Relaxed surfaces of CuPdPt2 (Cmmm)

Miller indices refer to the conventional cell with roughly a = 7.7 Å, b = 5.4 Å, c = 2.7 Å. A slab's termination, or an adsorbate's site, needn't be the most stable one. Unless it was free, the lattice is the bulk crystal's, which may come from another functional.

A (110) slab (4 Cu, 4 Pd and 8 Pt atoms), relaxed in r2SCAN with the first 8 atoms held:
16
Lattice="2.7386 0 0 0 4.7215 0 0 0 29.8101" pbc="T T F"
Cu 0 1.614 11.577
Pt 1.369 3.974 11.577
Pd 0 0.06 13.796
Pt 1.369 2.42 13.796
Pt 1.369 0.867 16.014
Cu 0 3.227 16.014
Pd 0 1.673 18.233
Pt 1.369 4.034 18.233
Pt 1.369 2.271 7.124
Cu 0 4.646 7.176
Pt 1.369 0.78 9.373
Pd 0 3.136 9.362
Cu 0 0.127 20.443
Pt 1.369 2.502 20.433
Pt 1.369 0.968 22.605
Pd 0 3.353 22.684

A (201) slab (7 Cu, 7 Pd and 14 Pt atoms), relaxed in r2SCAN:
28
Lattice="5.4173 0 0 -2.7086 4.7387 0 0 0 27.6897" pbc="T T F"
Pd 2.709 0.045 7.072
Cu 0 0.067 7.233
Pt -1.338 2.404 7.182
Pt 1.338 2.404 7.182
Cu 0 1.59 9.396
Pd 2.709 1.581 9.381
Pt -1.349 3.957 9.391
Pt 1.349 3.957 9.391
Pt 1.356 0.785 11.607
Pt 4.061 0.785 11.607
Cu 0 3.154 11.623
Pd 2.709 3.156 11.62
Pd 0 0.009 13.845
Cu 2.709 0.009 13.845
Pt -1.354 2.379 13.845
Pt 1.354 2.379 13.845
Pd 0 1.601 16.069
Cu 2.709 1.603 16.067
Pt -1.352 3.972 16.083
Pt 1.352 3.972 16.083
Pt 1.359 0.801 18.299
Pt 4.058 0.801 18.299
Pd 0 3.177 18.309
Cu 2.709 3.168 18.294
Pt 1.37 2.353 20.508
Pt 4.047 2.353 20.508
Cu 2.709 4.69 20.457
Pd 0 4.712 20.618

A (001) slab (12 Cu, 12 Pd and 24 Pt atoms), relaxed in r2SCAN:
48
Lattice="5.4173 0 0 0 7.7345 0 0 0 30.7115" pbc="T T F"
Pt 1.354 1.934 7.333
Pt 4.063 1.934 7.333
Pd 0 3.937 8.465
Pd 2.709 7.665 8.465
Cu 0 0.002 8.608
Cu 2.709 3.865 8.608
Pt 1.354 5.801 9.786
Pt 4.063 5.801 9.786
Pt 1.354 1.934 9.958
Pt 4.063 1.934 9.958
Pd 0 3.907 11.232
Pd 2.709 7.695 11.232
Cu 2.709 3.9 11.267
Cu 0 7.702 11.267
Pt 1.354 1.934 12.626
Pt 4.063 1.934 12.626
Pt 1.354 5.801 12.613
Pt 4.063 5.801 12.613
Cu 0 0.004 13.988
Pd 2.709 0.001 13.985
Pd 0 3.866 13.985
Cu 2.709 3.864 13.988
Pt 1.354 5.801 15.347
Pt 4.063 5.801 15.347
Pt 1.354 1.934 15.365
Pt 4.063 1.934 15.365
Pd 0 3.868 16.727
Cu 2.709 3.871 16.723
Cu 0 7.731 16.723
Pd 2.709 7.733 16.727
Pt 1.354 1.934 18.098
Pt 4.063 1.934 18.098
Pt 1.354 5.801 18.085
Pt 4.063 5.801 18.085
Cu 0 0.032 19.445
Cu 2.709 3.835 19.445
Pd 2.709 0.039 19.48
Pd 0 3.828 19.48
Pt 1.354 5.801 20.754
Pt 4.063 5.801 20.754
Pt 1.354 1.934 20.926
Pt 4.063 1.934 20.926
Cu 2.709 3.87 22.103
Cu 0 7.732 22.103
Pd 2.709 0.07 22.247
Pd 0 3.798 22.247
Pt 1.354 5.801 23.378
Pt 4.063 5.801 23.378

A (010) slab (12 Cu, 12 Pd and 24 Pt atoms), relaxed in r2SCAN with the first 20 atoms held:
48
Lattice="2.7386 0 0 0 15.4689 0 0 0 30.5319" pbc="T T F"
Pt 1.369 1.934 12.557
Pt 1.369 5.801 12.557
Pt 1.369 9.668 12.557
Pt 1.369 13.535 12.557
Pd 0 0 13.912
Cu 0 3.867 13.912
Pd 0 7.734 13.912
Cu 0 11.602 13.912
Pt 1.369 1.934 15.266
Pt 1.369 5.801 15.266
Pt 1.369 9.668 15.266
Pt 1.369 13.535 15.266
Cu 0 0 16.62
Pd 0 3.867 16.62
Cu 0 7.734 16.62
Pd 0 11.602 16.62
Pt 1.369 1.934 17.975
Pt 1.369 5.801 17.975
Pt 1.369 9.668 17.975
Pt 1.369 13.535 17.975
Pt 1.369 2.009 7.303
Pt 1.369 5.726 7.303
Cu 0 3.867 8.505
Pd 0 7.775 8.459
Pd 0 15.429 8.459
Cu 0 11.602 8.69
Pt 1.369 9.663 9.759
Pt 1.369 13.54 9.759
Pt 1.369 1.903 9.907
Pt 1.369 5.831 9.907
Pd 0 3.867 11.214
Cu 0 7.775 11.193
Pd 0 11.602 11.231
Cu 0 15.428 11.193
Pd 0 0.002 19.325
Cu 0 3.867 19.314
Pd 0 7.732 19.325
Cu 0 11.602 19.318
Pt 1.369 1.983 20.637
Pt 1.369 5.751 20.637
Pt 1.369 9.642 20.739
Pt 1.369 13.562 20.739
Pd 0 11.602 21.921
Cu 0 7.835 22.006
Cu 0 15.368 22.006
Pd 0 3.867 22.142
Pt 1.369 1.713 23.207
Pt 1.369 6.022 23.207
